Relaxed structures: Fm-3m Rb2O(110) on R-3m TlSbTe2(10-14)

4 cells of Rb2O(110) on 3 of TlSbTe2(10-14), with [1-10] along [20-2-1]; the film is strained by −0.5% and −1.9% in the plane and +1.7% along its normal. The learned potential PET-MAD placed the film on the substrate, for up to three pairs of terminations. DFT then relaxed up to 6 Å on each side of the interface, with the rest of the substrate held and the rest of the film rigid, and the same atoms of each slab alone.

The interface (32 O, 64 Rb, 21 Sb, 42 Te and 21 Tl atoms), relaxed in r2SCAN+rVV10:
180
Lattice="0 9.302 0 -13.3457 0 0 0 0 53.76" pbc="T T F"
Te -11.13 8.529 7.043
Te -6.682 8.529 7.043
Te -2.233 8.529 7.043
Tl -8.901 5.963 7.073
Tl -4.453 5.963 7.073
Tl -0.004 5.963 7.073
Sb -8.899 1.208 7.325
Sb -4.45 1.208 7.325
Sb -0.002 1.208 7.325
Te -11.131 3.542 7.29
Te -6.682 3.542 7.29
Te -2.234 3.542 7.29
Te -8.904 1.358 10.177
Te -4.455 1.358 10.177
Te -0.007 1.358 10.177
Sb -11.129 3.582 10.207
Sb -6.681 3.582 10.207
Sb -2.232 3.582 10.207
Tl -11.124 8.142 10.327
Tl -6.676 8.142 10.327
Tl -2.227 8.142 10.327
Te -8.902 5.654 10.402
Te -4.454 5.654 10.402
Te -0.005 5.654 10.402
Te -11.121 3.304 13.434
Te -6.673 3.304 13.434
Te -2.224 3.304 13.434
Tl -8.897 0.792 13.557
Tl -4.449 0.792 13.557
Tl 0 0.792 13.557
Sb -8.897 5.443 13.557
Sb -4.449 5.443 13.557
Sb 0 5.443 13.557
Te -11.121 7.583 13.681
Te -6.673 7.583 13.681
Te -2.224 7.583 13.681
Te -8.897 5.431 16.646
Te -4.449 5.431 16.646
Te 0 5.431 16.646
Tl -11.121 2.92 16.769
Tl -6.673 2.92 16.769
Tl -2.224 2.92 16.769
Sb -11.121 7.571 16.769
Sb -6.673 7.571 16.769
Sb -2.224 7.571 16.769
Te -8.897 0.408 16.892
Te -4.449 0.408 16.892
Te 0 0.408 16.892
Te -11.121 7.558 19.858
Te -6.673 7.558 19.858
Te -2.224 7.558 19.858
Sb -8.897 0.396 19.981
Sb -4.449 0.396 19.981
Sb 0 0.396 19.981
Tl -8.897 5.047 19.981
Tl -4.449 5.047 19.981
Tl 0 5.047 19.981
Te -11.121 2.536 20.104
Te -6.673 2.536 20.104
Te -2.224 2.536 20.104
Te -4.417 0.265 23.049
Te -13.342 0.303 23.087
Te -8.905 0.25 23.06
Tl -6.645 7.106 23.103
Sb -6.638 2.21 23.155
Sb -2.11 2.429 23.191
Sb -11.261 2.455 23.183
Tl -11.188 7.027 23.223
Te -4.431 4.542 23.266
Te -8.918 4.554 23.292
Tl -2.169 7.044 23.297
Te -0.013 4.55 23.351
Te -6.632 2.311 26.141
Sb -4.632 4.538 26.095
Sb -9.112 4.553 26.122
Te -11.122 2.364 26.249
Te -6.644 6.704 26.248
Tl -8.947 9.168 26.244
Te -2.306 2.352 26.306
Te -11.069 6.692 26.464
Te -2.387 6.665 26.561
Sb -0.452 4.537 27.191
Tl -0.11 9.103 27.285
Tl -5.372 9.15 27.865
Rb -8.445 2.303 29.229
O -0.522 4.459 29.183
Rb -8.418 6.771 29.307
Rb -5.194 2.672 29.543
Rb -5.137 6.3 29.539
Rb -11.932 2.141 29.627
Rb -1.972 1.941 29.655
Rb -11.934 6.849 29.747
O -6.835 9.234 29.675
Rb -1.892 6.996 29.835
O -0.203 9.157 29.779
O -6.964 4.502 30.148
Rb -8.64 9.184 31.922
Rb -5.258 9.151 31.925
Rb -2.002 4.467 32.047
O -10.464 2.196 32.065
O -3.543 2.204 32.065
Rb -11.982 4.489 32.142
Rb -8.714 4.503 32.105
O -10.445 6.822 32.101
O -3.549 6.785 32.101
Rb -11.971 9.169 32.152
Rb -1.956 9.176 32.226
Rb -5.341 4.5 32.304
Rb -12.017 2.179 34.511
Rb -8.681 2.179 34.511
Rb -5.344 2.179 34.511
Rb -2.008 2.179 34.511
O -7.012 4.503 34.511
O -0.339 4.503 34.511
Rb -12.017 6.83 34.511
Rb -8.681 6.83 34.511
Rb -5.344 6.83 34.511
Rb -2.008 6.83 34.511
O -7.012 9.154 34.511
O -0.339 9.154 34.511
O -10.348 2.178 36.923
O -3.676 2.178 36.923
Rb -12.018 4.504 36.923
Rb -8.68 4.504 36.923
Rb -5.345 4.504 36.923
Rb -2.007 4.504 36.923
O -10.348 6.829 36.923
O -3.676 6.829 36.923
Rb -12.018 9.155 36.923
Rb -8.68 9.155 36.923
Rb -5.345 9.155 36.923
Rb -2.007 9.155 36.923
Rb -12.017 2.179 39.334
Rb -8.681 2.179 39.334
Rb -5.344 2.179 39.334
Rb -2.008 2.179 39.334
O -7.012 4.503 39.334
O -0.339 4.503 39.334
Rb -12.017 6.83 39.334
Rb -8.681 6.83 39.334
Rb -5.344 6.83 39.334
Rb -2.008 6.83 39.334
O -7.012 9.154 39.334
O -0.339 9.154 39.334
O -10.348 2.178 41.746
O -3.676 2.178 41.746
Rb -12.018 4.504 41.746
Rb -8.68 4.504 41.745
Rb -5.345 4.504 41.746
Rb -2.007 4.504 41.745
O -10.348 6.829 41.746
O -3.676 6.829 41.746
Rb -12.018 9.155 41.746
Rb -8.68 9.155 41.745
Rb -5.345 9.155 41.746
Rb -2.007 9.155 41.745
Rb -12.034 2.177 44.159
Rb -8.676 2.179 44.158
Rb -5.361 2.177 44.159
Rb -2.003 2.179 44.158
Rb -12.034 6.828 44.159
Rb -8.676 6.829 44.158
Rb -5.361 6.828 44.159
Rb -2.003 6.829 44.158
O -7.02 4.503 44.346
O -0.347 4.503 44.346
O -7.02 9.154 44.346
O -0.347 9.154 44.346
O -10.353 2.176 46.317
O -3.68 2.176 46.317
O -10.353 6.827 46.317
O -3.68 6.827 46.317
Rb -11.947 4.502 46.694
Rb -8.745 4.501 46.688
Rb -5.275 4.502 46.694
Rb -2.073 4.501 46.688
Rb -11.947 9.153 46.694
Rb -8.745 9.152 46.688
Rb -5.275 9.153 46.694
Rb -2.073 9.152 46.688

The strained slab of Fm-3m Rb2O(110) alone (32 O and 64 Rb atoms), relaxed in r2SCAN+rVV10:
96
Lattice="0 9.302 0 -13.3457 0 0 0 0 30.24" pbc="T T F"
Rb -12.066 2.175 6.614
Rb -8.603 2.177 6.605
Rb -5.397 2.178 6.603
Rb -1.927 2.18 6.601
Rb -12.068 6.817 6.605
Rb -8.601 6.839 6.604
Rb -5.394 6.82 6.611
Rb -1.929 6.838 6.602
O -6.999 4.502 6.937
O -0.325 4.505 6.938
O -7.003 9.156 6.938
O -0.328 9.153 6.937
O -10.338 2.178 8.937
O -3.664 2.179 8.932
O -10.337 6.829 8.936
O -3.666 6.83 8.934
Rb -11.993 4.503 9.111
Rb -8.681 4.506 9.105
Rb -5.321 4.5 9.109
Rb -2.009 4.507 9.105
Rb -11.992 9.151 9.105
Rb -8.68 9.156 9.112
Rb -5.319 9.157 9.104
Rb -2.008 9.157 9.108
Rb -12.006 2.179 11.507
Rb -8.671 2.179 11.507
Rb -5.334 2.179 11.507
Rb -1.998 2.179 11.507
O -7.002 4.503 11.508
O -0.329 4.503 11.508
Rb -12.006 6.83 11.507
Rb -8.671 6.83 11.507
Rb -5.334 6.83 11.507
Rb -1.998 6.83 11.507
O -7.002 9.155 11.508
O -0.329 9.155 11.508
O -10.338 2.178 13.919
O -3.665 2.178 13.919
Rb -12.007 4.504 13.919
Rb -8.67 4.505 13.919
Rb -5.335 4.504 13.919
Rb -1.997 4.505 13.919
O -10.338 6.829 13.919
O -3.665 6.829 13.919
Rb -12.007 9.155 13.919
Rb -8.67 9.155 13.919
Rb -5.335 9.155 13.919
Rb -1.997 9.155 13.919
Rb -12.006 2.179 16.33
Rb -8.671 2.179 16.33
Rb -5.334 2.179 16.33
Rb -1.998 2.179 16.33
O -7.002 4.503 16.331
O -0.329 4.503 16.331
Rb -12.006 6.83 16.33
Rb -8.671 6.83 16.33
Rb -5.334 6.83 16.33
Rb -1.998 6.83 16.33
O -7.002 9.155 16.331
O -0.329 9.155 16.331
O -10.338 2.178 18.742
O -3.665 2.178 18.742
Rb -12.007 4.504 18.742
Rb -8.67 4.505 18.742
Rb -5.335 4.504 18.742
Rb -1.997 4.505 18.742
O -10.338 6.829 18.742
O -3.665 6.829 18.742
Rb -12.007 9.155 18.742
Rb -8.67 9.155 18.742
Rb -5.335 9.155 18.742
Rb -1.997 9.155 18.742
Rb -12.024 2.177 21.155
Rb -8.666 2.179 21.154
Rb -5.351 2.177 21.155
Rb -1.993 2.179 21.154
Rb -12.024 6.828 21.155
Rb -8.666 6.83 21.154
Rb -5.351 6.828 21.155
Rb -1.993 6.83 21.154
O -7.01 4.503 21.342
O -0.337 4.503 21.342
O -7.01 9.154 21.342
O -0.337 9.154 21.342
O -10.343 2.177 23.313
O -3.67 2.177 23.313
O -10.343 6.828 23.313
O -3.67 6.828 23.313
Rb -11.937 4.503 23.69
Rb -8.735 4.501 23.685
Rb -5.264 4.503 23.69
Rb -2.062 4.501 23.685
Rb -11.937 9.153 23.69
Rb -8.735 9.152 23.685
Rb -5.264 9.153 23.69
Rb -2.062 9.152 23.685
